Relaxed surfaces of NiGa3Cu12 (P63/mmc)

Miller indices refer to the conventional cell with roughly a = 10.2 Å, c = 4.2 Å. A slab's termination, or an adsorbate's site, needn't be the most stable one. Unless it was free, the lattice is the bulk crystal's, which may come from another functional.

A (10-10) slab (24 Cu, 6 Ga and 2 Ni atoms), relaxed in RPBE:
32
Lattice="4.2863 0 0 0 10.5097 0 0 0 21.7313" pbc="T T F"
Cu 1.072 3.943 7.2
Cu 1.072 6.567 7.2
Cu 1.072 1.294 7.29
Cu 1.072 9.216 7.29
Ga 3.215 2.621 7.507
Ga 3.215 7.888 7.507
Cu 3.215 5.255 7.74
Cu 3.215 0 7.845
Ni 1.072 0 9.434
Ga 1.072 5.255 9.418
Cu 1.072 2.612 9.461
Cu 1.072 7.897 9.461
Cu 3.215 1.315 10.05
Cu 3.215 3.931 10.083
Cu 3.215 6.578 10.083
Cu 3.215 9.194 10.05
Cu 1.072 1.323 11.649
Cu 1.072 9.186 11.649
Cu 1.072 3.939 11.681
Cu 1.072 6.57 11.681
Ga 3.215 0 12.314
Cu 3.215 2.643 12.27
Ni 3.215 5.255 12.298
Cu 3.215 7.867 12.27
Cu 1.072 5.255 13.887
Cu 1.072 0 13.991
Ga 1.072 2.633 14.224
Ga 1.072 7.876 14.224
Cu 3.215 3.961 14.441
Cu 3.215 6.549 14.441
Cu 3.215 1.312 14.531
Cu 3.215 9.198 14.531

A (10-10) slab with H added as an adsorbate (48 Cu, 12 Ga, 1 H and 4 Ni atoms), relaxed in RPBE with the first 32 atoms held:
65
Lattice="8.5726 0 0 0 10.5097 0 0 0 21.7313" pbc="T T F"
Cu 1.072 1.294 6.04
Cu 5.358 1.294 6.04
Cu 1.072 3.943 5.95
Cu 5.358 3.943 5.95
Cu 1.072 6.567 5.95
Cu 5.358 6.567 5.95
Cu 1.072 9.216 6.04
Cu 5.358 9.216 6.04
Ga 3.215 2.621 6.257
Ga 7.501 2.621 6.257
Ga 3.215 7.888 6.257
Ga 7.501 7.888 6.257
Cu 3.215 5.255 6.49
Cu 7.501 5.255 6.49
Cu 3.215 0 6.595
Cu 7.501 0 6.595
Ni 1.072 0 8.184
Ni 5.358 0 8.184
Cu 1.072 2.612 8.211
Cu 5.358 2.612 8.211
Ga 1.072 5.255 8.168
Ga 5.358 5.255 8.168
Cu 1.072 7.897 8.211
Cu 5.358 7.897 8.211
Cu 3.215 1.315 8.8
Cu 7.501 1.315 8.8
Cu 3.215 3.931 8.833
Cu 7.501 3.931 8.833
Cu 3.215 6.578 8.833
Cu 7.501 6.578 8.833
Cu 3.215 9.194 8.8
Cu 7.501 9.194 8.8
Cu 1.072 1.312 10.421
Cu 5.365 1.323 10.39
Cu 1.067 3.935 10.419
Cu 5.342 3.935 10.436
Cu 1.067 6.575 10.419
Cu 5.342 6.575 10.436
Cu 1.072 9.197 10.421
Cu 5.365 9.187 10.39
Ga 3.223 0 11.024
Cu 3.21 2.624 11.043
Cu 7.487 2.65 11.01
Ni 3.199 5.255 11.029
Ni 7.487 5.255 11.026
Cu 3.21 7.886 11.043
Cu 7.487 7.859 11.01
Ga 7.509 0 11.075
Cu 1.021 5.255 12.627
Cu 5.306 5.255 12.63
Cu 5.334 0 12.707
Cu 1.026 0 12.82
Ga 1.015 2.675 12.876
Ga 1.015 7.835 12.876
Ga 5.304 2.642 12.957
Ga 5.304 7.868 12.957
Cu 3.162 3.967 13.183
Cu 7.436 3.969 13.174
Cu 3.162 6.543 13.183
Cu 7.436 6.541 13.174
Cu 3.168 1.326 13.32
Cu 7.448 1.327 13.266
Cu 3.168 9.183 13.32
Cu 7.448 9.183 13.266
H 2.319 0 14.036

A (10-10) slab with H added as an adsorbate (48 Cu, 12 Ga, 1 H and 4 Ni atoms), relaxed in RPBE with the first 32 atoms held:
65
Lattice="8.5726 0 0 0 10.5097 0 0 0 21.7313" pbc="T T F"
Cu 1.072 1.294 6.04
Cu 5.358 1.294 6.04
Cu 1.072 3.943 5.95
Cu 5.358 3.943 5.95
Cu 1.072 6.567 5.95
Cu 5.358 6.567 5.95
Cu 1.072 9.216 6.04
Cu 5.358 9.216 6.04
Ga 3.215 2.621 6.257
Ga 7.501 2.621 6.257
Ga 3.215 7.888 6.257
Ga 7.501 7.888 6.257
Cu 3.215 5.255 6.49
Cu 7.501 5.255 6.49
Cu 3.215 0 6.595
Cu 7.501 0 6.595
Ni 1.072 0 8.184
Ni 5.358 0 8.184
Cu 1.072 2.612 8.211
Cu 5.358 2.612 8.211
Ga 1.072 5.255 8.168
Ga 5.358 5.255 8.168
Cu 1.072 7.897 8.211
Cu 5.358 7.897 8.211
Cu 3.215 1.315 8.8
Cu 7.501 1.315 8.8
Cu 3.215 3.931 8.833
Cu 7.501 3.931 8.833
Cu 3.215 6.578 8.833
Cu 7.501 6.578 8.833
Cu 3.215 9.194 8.8
Cu 7.501 9.194 8.8
Cu 1.072 1.306 10.392
Cu 5.358 1.326 10.392
Cu 5.358 3.938 10.439
Cu 1.072 6.567 10.432
Cu 5.358 6.57 10.432
Cu 1.072 9.194 10.375
Cu 5.358 9.175 10.404
Cu 1.072 3.946 10.46
Cu 3.211 2.639 11.007
Cu 7.505 2.639 11.007
Ni 3.221 5.255 11.036
Ni 7.495 5.255 11.036
Cu 3.21 7.851 11.043
Cu 7.506 7.851 11.043
Ga 3.229 0.004 11.064
Ga 7.487 0.004 11.064
Cu 5.358 5.258 12.649
Cu 1.072 5.222 12.661
Cu 5.358 10.503 12.742
Cu 1.072 0.032 12.762
Ga 1.072 7.961 12.822
Ga 1.072 2.628 12.945
Ga 5.358 2.626 12.958
Ga 5.358 7.846 12.962
Cu 3.234 3.944 13.166
Cu 7.481 3.944 13.166
Cu 3.187 6.539 13.222
Cu 7.529 6.539 13.222
Cu 3.221 1.31 13.278
Cu 7.494 1.31 13.278
Cu 3.229 9.204 13.279
Cu 7.487 9.204 13.279
H 1.072 6.321 13.884

A (10-10) slab with CH3 added as an adsorbate (1 C, 48 Cu, 12 Ga, 3 H and 4 Ni atoms), relaxed in RPBE with the first 32 atoms held:
68
Lattice="8.5726 0 0 0 10.5097 0 0 0 21.7313" pbc="T T F"
Cu 1.072 1.294 6.04
Cu 5.358 1.294 6.04
Cu 1.072 3.943 5.95
Cu 5.358 3.943 5.95
Cu 1.072 6.567 5.95
Cu 5.358 6.567 5.95
Cu 1.072 9.216 6.04
Cu 5.358 9.216 6.04
Ga 3.215 2.621 6.257
Ga 7.501 2.621 6.257
Ga 3.215 7.888 6.257
Ga 7.501 7.888 6.257
Cu 3.215 5.255 6.49
Cu 7.501 5.255 6.49
Cu 3.215 0 6.595
Cu 7.501 0 6.595
Ni 1.072 0 8.184
Ni 5.358 0 8.184
Cu 1.072 2.612 8.211
Cu 5.358 2.612 8.211
Ga 1.072 5.255 8.168
Ga 5.358 5.255 8.168
Cu 1.072 7.897 8.211
Cu 5.358 7.897 8.211
Cu 3.215 1.315 8.8
Cu 7.501 1.315 8.8
Cu 3.215 3.931 8.833
Cu 7.501 3.931 8.833
Cu 3.215 6.578 8.833
Cu 7.501 6.578 8.833
Cu 3.215 9.194 8.8
Cu 7.501 9.194 8.8
Cu 1.067 1.323 10.389
Cu 5.363 1.323 10.388
Cu 1.059 3.936 10.426
Cu 5.371 3.936 10.426
Cu 1.06 6.577 10.428
Cu 5.37 6.577 10.428
Cu 1.068 9.187 10.386
Cu 5.361 9.187 10.384
Cu 3.215 2.653 11.001
Ni 3.215 5.255 11.023
Ni 7.502 5.256 11.037
Cu 3.215 7.86 11.005
Ga 3.215 10.508 11.041
Cu 7.501 2.599 11.097
Cu 7.502 7.908 11.091
Ga 7.501 10.508 11.068
Cu 1.069 5.258 12.626
Cu 5.362 5.257 12.626
Cu 1.105 10.508 12.678
Cu 5.326 10.508 12.674
Ga 1.067 2.649 12.882
Ga 5.363 2.65 12.879
Ga 1.069 7.865 12.893
Ga 5.362 7.864 12.891
Cu 3.217 1.325 13.25
Cu 3.215 3.968 13.167
Cu 7.502 3.965 13.198
Cu 3.215 6.543 13.167
Cu 7.502 6.547 13.196
Cu 3.217 9.189 13.257
Cu 7.503 1.261 13.443
Cu 7.501 9.241 13.436
C 7.489 0.054 15.182
H 7.485 9.496 15.495
H 6.587 0.495 15.622
H 8.393 0.489 15.623

A (10-10) slab with CH3 added as an adsorbate (1 C, 48 Cu, 12 Ga, 3 H and 4 Ni atoms), relaxed in RPBE with the first 32 atoms held:
68
Lattice="8.5726 0 0 0 10.5097 0 0 0 21.7313" pbc="T T F"
Cu 1.072 1.294 6.04
Cu 5.358 1.294 6.04
Cu 1.072 3.943 5.95
Cu 5.358 3.943 5.95
Cu 1.072 6.567 5.95
Cu 5.358 6.567 5.95
Cu 1.072 9.216 6.04
Cu 5.358 9.216 6.04
Ga 3.215 2.621 6.257
Ga 7.501 2.621 6.257
Ga 3.215 7.888 6.257
Ga 7.501 7.888 6.257
Cu 3.215 5.255 6.49
Cu 7.501 5.255 6.49
Cu 3.215 0 6.595
Cu 7.501 0 6.595
Ni 1.072 0 8.184
Ni 5.358 0 8.184
Cu 1.072 2.612 8.211
Cu 5.358 2.612 8.211
Ga 1.072 5.255 8.168
Ga 5.358 5.255 8.168
Cu 1.072 7.897 8.211
Cu 5.358 7.897 8.211
Cu 3.215 1.315 8.8
Cu 7.501 1.315 8.8
Cu 3.215 3.931 8.833
Cu 7.501 3.931 8.833
Cu 3.215 6.578 8.833
Cu 7.501 6.578 8.833
Cu 3.215 9.194 8.8
Cu 7.501 9.194 8.8
Cu 1.059 1.32 10.388
Cu 5.37 1.32 10.388
Cu 1.066 3.936 10.422
Cu 5.363 3.936 10.422
Cu 1.065 6.572 10.424
Cu 5.364 6.572 10.424
Cu 1.058 9.19 10.386
Cu 5.371 9.19 10.386
Cu 3.215 2.638 11.006
Ni 3.214 5.254 11.025
Cu 3.214 7.872 11.003
Ga 3.215 0 11.062
Ga 7.501 -0.001 11.067
Cu 7.501 2.695 11.118
Ni 7.501 5.252 11.057
Cu 7.501 7.812 11.122
Cu 1.082 5.252 12.593
Cu 5.346 5.251 12.593
Cu 1.069 0 12.743
Cu 5.36 0.001 12.743
Ga 1.062 2.636 12.876
Ga 5.366 2.636 12.877
Ga 1.059 7.874 12.868
Ga 5.369 7.874 12.868
Cu 3.214 3.959 13.168
Cu 3.214 6.551 13.163
Cu 3.214 1.315 13.266
Cu 7.501 1.31 13.294
Cu 3.214 9.193 13.265
Cu 7.5 9.198 13.297
Cu 7.501 4.01 13.378
Cu 7.5 6.488 13.391
C 7.482 5.315 15.154
H 7.543 4.246 15.451
H 6.555 5.702 15.593
H 8.359 5.798 15.603
